Relaxed structures: F-43m CuI(100) on Pm-3m BaSnO3(100)

2 cells of CuI(100) on 2 of BaSnO3(100), with [001] along [011]; the film is strained by −2.6% and −2.6% in the plane and +3.9% along its normal. The learned potential PET-MAD placed the film on the substrate, for up to three pairs of terminations. DFT then relaxed up to 6 Å on each side of the interface, with the rest of the substrate held and the rest of the film rigid, and the same atoms of each slab alone.

The interface (10 Ba, 14 Cu, 14 I, 30 O and 10 Sn atoms), relaxed in r2SCAN+rVV10:
78
Lattice="4.1233 4.1233 0 -4.1233 4.1233 0 0 0 53.76" pbc="T T F"
O -0.001 2.059 6.608
Sn 2.06 2.06 6.627
O -2.059 4.122 6.608
O 2.064 4.122 6.608
O -0.001 6.182 6.608
Sn 2.06 6.184 6.627
Ba -0.002 4.12 8.599
Ba -0.002 8.243 8.599
O -2.062 6.184 8.653
O 2.062 6.184 8.653
O 0.001 2.061 10.709
O -2.059 4.122 10.71
O 2.064 4.122 10.71
Sn -2.061 6.183 10.715
O 0.001 6.184 10.709
Sn 2.062 6.183 10.715
Ba 0 0 12.769
O -2.062 2.062 12.769
O 2.062 2.062 12.769
Ba 0 4.123 12.769
Sn -2.062 2.062 14.831
O 0 2.062 14.831
Sn 2.062 2.062 14.831
O -2.062 4.123 14.831
O 2.062 4.123 14.831
O 0 6.185 14.831
Ba 0 0 16.893
O -2.062 2.062 16.893
O 2.062 2.062 16.893
Ba 0 4.123 16.893
Sn -2.062 2.062 18.954
O 0 2.062 18.954
Sn 2.062 2.062 18.954
O -2.062 4.123 18.954
O 2.062 4.123 18.954
O 0 6.185 18.954
Ba -0.001 4.123 21
Ba 4.123 4.123 21
O -2.061 6.185 21.029
O 2.059 6.184 21.002
O -0.017 2.06 23.071
Sn 2.06 2.061 23.1
O -2.063 4.105 23.083
O 2.061 4.139 23.086
O 0.015 6.183 23.079
Sn 2.06 6.184 23.061
O 2.057 2.06 25.099
Ba -0.006 4.117 25.062
Ba 4.12 4.123 25.062
O -2.052 2.065 25.152
Cu 2.03 6.169 27.035
I 0.067 2.025 28.35
I -0.116 6.148 28.35
Cu -0.021 4.087 29.916
Cu -0.023 8.21 29.916
I -2.084 4.081 31.459
I 2.039 4.087 31.459
Cu -2.084 6.145 32.999
Cu 2.039 6.145 32.999
I -0.023 2.022 34.553
I -0.023 6.145 34.553
Cu -0.023 4.083 36.107
Cu -0.023 8.207 36.107
I -2.084 4.083 37.661
I 2.039 4.083 37.661
Cu -2.084 6.145 39.215
Cu 2.039 6.145 39.215
I -0.023 2.022 40.769
I -0.023 6.145 40.769
Cu -0.023 4.083 42.323
Cu -0.023 8.207 42.323
I -2.076 4.083 43.858
I 2.046 4.086 43.895
Cu 2.081 6.127 45.565
Cu -2.053 6.155 45.558
Cu -0.761 4.086 46.22
I 0.025 1.889 47.12
I 0.02 6.294 47.105

The strained slab of F-43m CuI(100) alone (14 Cu and 14 I atoms), relaxed in r2SCAN+rVV10:
28
Lattice="4.1233 4.1233 0 -4.1233 4.1233 0 0 0 32" pbc="T T F"
I 0.111 1.971 6.546
I -0.165 6.09 6.544
Cu -2.088 2.773 7.433
Cu -0.012 4.041 8.1
Cu -0.042 8.163 8.098
I -2.089 4.066 9.802
I 2.034 4.067 9.764
Cu -2.087 6.138 11.336
Cu 2.037 6.138 11.336
I -0.025 2.015 12.89
I -0.025 6.138 12.89
Cu -0.025 4.077 14.444
Cu -0.025 8.2 14.444
I -2.087 4.077 15.998
I 2.037 4.077 15.998
Cu -2.087 6.138 17.552
Cu 2.037 6.138 17.552
I -0.025 2.015 19.106
I -0.025 6.138 19.106
Cu -0.025 4.077 20.66
Cu -0.025 8.2 20.66
I -2.078 4.077 22.194
I 2.044 4.079 22.231
Cu -2.056 6.148 23.894
Cu 2.079 6.12 23.901
Cu -0.764 4.079 24.557
I 0.017 6.287 25.441
I 0.023 1.882 25.456

The interface (10 Ba, 14 Cu, 14 I, 30 O and 10 Sn atoms), relaxed in r2SCAN+rVV10:
78
Lattice="4.1233 4.1233 0 -4.1233 4.1233 0 0 0 53.76" pbc="T T F"
O 2.059 2.06 6.571
O 2.059 6.183 6.571
Ba -4.122 4.122 6.695
Ba 0.001 4.122 6.695
O 0 2.06 8.631
O -2.061 4.122 8.632
O 2.062 4.122 8.632
Sn -2.063 6.183 8.61
O 0 6.183 8.631
Sn 2.061 6.183 8.61
O -2.063 2.062 10.681
O 2.061 2.062 10.681
Ba -0.003 4.12 10.71
Ba 4.121 4.12 10.71
Sn -2.062 2.062 12.744
O 0 2.062 12.744
Sn 2.062 2.062 12.744
O -2.062 4.123 12.744
O 2.062 4.123 12.744
O 0 6.185 12.744
Ba 0 0 14.806
O -2.062 2.062 14.806
O 2.062 2.062 14.806
Ba 0 4.123 14.806
Sn -2.062 2.062 16.867
O 0 2.062 16.867
Sn 2.062 2.062 16.867
O -2.062 4.123 16.867
O 2.062 4.123 16.867
O 0 6.185 16.867
Ba 0 0 18.929
O -2.062 2.062 18.929
O 2.062 2.062 18.929
Ba 0 4.123 18.929
O 0.002 2.061 21.027
O -2.059 4.124 20.984
O 2.062 4.122 20.984
Sn -2.058 6.185 20.985
O 0 6.186 20.959
Sn 2.059 6.185 20.986
O -1.988 6.184 23.05
O 1.991 6.185 23.042
Ba 0 4.138 23.074
Ba 0 8.232 23.074
O -0.009 2.061 24.983
O -2.044 4.127 25.042
O 2.079 4.118 25.041
Sn -2.006 2.061 25.073
Sn 1.993 2.061 25.07
O 0.061 6.184 25.219
Cu -0.491 6.18 27.041
I 1.821 6.177 28.303
I 1.623 2.053 28.446
Cu -2.304 4.073 29.902
Cu 1.819 4.156 29.902
I -0.245 4.12 31.456
I 3.879 4.111 31.456
Cu -0.249 2.054 32.998
Cu -0.249 6.177 32.998
I 1.813 2.054 34.552
I 1.813 6.177 34.552
Cu -2.311 4.115 36.106
Cu 1.813 4.115 36.106
I -0.249 4.115 37.66
I 3.874 4.115 37.66
Cu -0.249 2.054 39.214
Cu -0.249 6.177 39.214
I 1.813 2.054 40.768
I 1.813 6.177 40.768
Cu -2.311 4.115 42.322
Cu 1.813 4.115 42.322
I -0.242 4.117 43.894
I 3.883 4.115 43.856
Cu -0.218 2.063 45.557
Cu -0.207 6.158 45.564
Cu -3.049 4.118 46.219
I 1.855 2.203 47.104
I 1.86 6.044 47.119

The interface (10 Ba, 14 Cu, 14 I, 30 O and 10 Sn atoms), relaxed in r2SCAN+rVV10:
78
Lattice="4.1233 4.1233 0 -4.1233 4.1233 0 0 0 57.6" pbc="T T F"
O -0.001 2.059 6.901
Sn 2.06 2.06 6.919
O -2.059 4.122 6.901
O 2.064 4.122 6.901
O -0.001 6.182 6.901
Sn 2.06 6.184 6.919
Ba -0.002 4.12 8.892
O -2.062 6.184 8.945
O 2.062 6.184 8.945
Ba -0.002 8.243 8.892
O 0.001 2.061 11.002
O -2.059 4.122 11.002
O 2.064 4.122 11.002
Sn -2.061 6.183 11.007
O 0.001 6.184 11.002
Sn 2.062 6.183 11.007
Ba 0 0 13.062
O -2.062 2.062 13.062
O 2.062 2.062 13.062
Ba 0 4.123 13.062
Sn -2.062 2.062 15.124
O 0 2.062 15.124
Sn 2.062 2.062 15.124
O -2.062 4.123 15.124
O 2.062 4.123 15.124
O 0 6.185 15.124
Ba 0 0 17.185
O -2.062 2.062 17.185
O 2.062 2.062 17.185
Ba 0 4.123 17.185
Sn -2.062 2.062 19.247
O 0 2.062 19.247
Sn 2.062 2.062 19.247
O -2.062 4.123 19.247
O 2.062 4.123 19.247
O 0 6.185 19.247
Ba 0 0 21.29
O -2.06 2.061 21.302
O 2.06 2.063 21.308
Ba 0 4.123 21.29
Sn -2.061 2.062 23.37
O -0.001 2.062 23.36
Sn 2.062 2.062 23.388
O -2.061 4.122 23.356
O 2.062 4.125 23.361
O 0.002 6.185 23.354
Ba -4.12 4.122 25.314
Ba -0.001 4.125 25.314
O -2.057 6.182 25.42
O 2.056 6.189 25.404
I -1.992 2.041 28.277
Cu -1.935 3.289 30.43
Cu 2.191 4.911 30.427
I -4.002 4.101 31.713
I 0.123 4.098 31.711
Cu 0.128 2.039 33.27
Cu 0.107 6.16 33.268
I -1.943 2.038 34.818
I -1.943 6.161 34.818
Cu -1.943 4.1 36.372
Cu 2.18 4.1 36.372
I -4.005 4.1 37.926
I 0.118 4.1 37.926
Cu 0.118 2.038 39.48
Cu 0.118 6.161 39.48
I -1.943 2.038 41.034
I -1.943 6.161 41.034
Cu -1.943 4.1 42.588
Cu 2.18 4.1 42.588
I -4.005 4.1 44.142
I 0.118 4.1 44.142
Cu 0.123 2.023 45.698
Cu 0.125 6.173 45.697
I -1.941 2.046 47.26
I -1.94 6.168 47.258
Cu -1.174 4.109 48.575
Cu 1.412 4.103 48.569
I 0.124 4.107 50.681

The strained slab of F-43m CuI(100) alone (14 Cu and 14 I atoms), relaxed in r2SCAN+rVV10:
28
Lattice="4.1233 4.1233 0 -4.1233 4.1233 0 0 0 35.84" pbc="T T F"
I -1.959 2.032 6.737
Cu -1.935 3.329 8.836
Cu 2.19 4.862 8.838
I -3.998 4.099 10.148
I 0.123 4.098 10.145
Cu 0.135 2.039 11.706
Cu 0.11 6.159 11.706
I -1.939 2.038 13.257
I -1.939 6.161 13.257
Cu -1.939 4.1 14.812
Cu 2.184 4.1 14.812
I -4.001 4.1 16.366
I 0.122 4.1 16.366
Cu 0.122 2.038 17.919
Cu 0.122 6.161 17.919
I -1.939 2.038 19.474
I -1.939 6.161 19.474
Cu -1.939 4.1 21.027
Cu 2.184 4.1 21.027
I -4.001 4.1 22.581
I 0.122 4.1 22.581
Cu 0.127 2.023 24.138
Cu 0.129 6.173 24.136
I -1.937 2.046 25.7
I -1.936 6.168 25.698
Cu -1.17 4.109 27.015
Cu 1.416 4.103 27.008
I 0.128 4.107 29.12
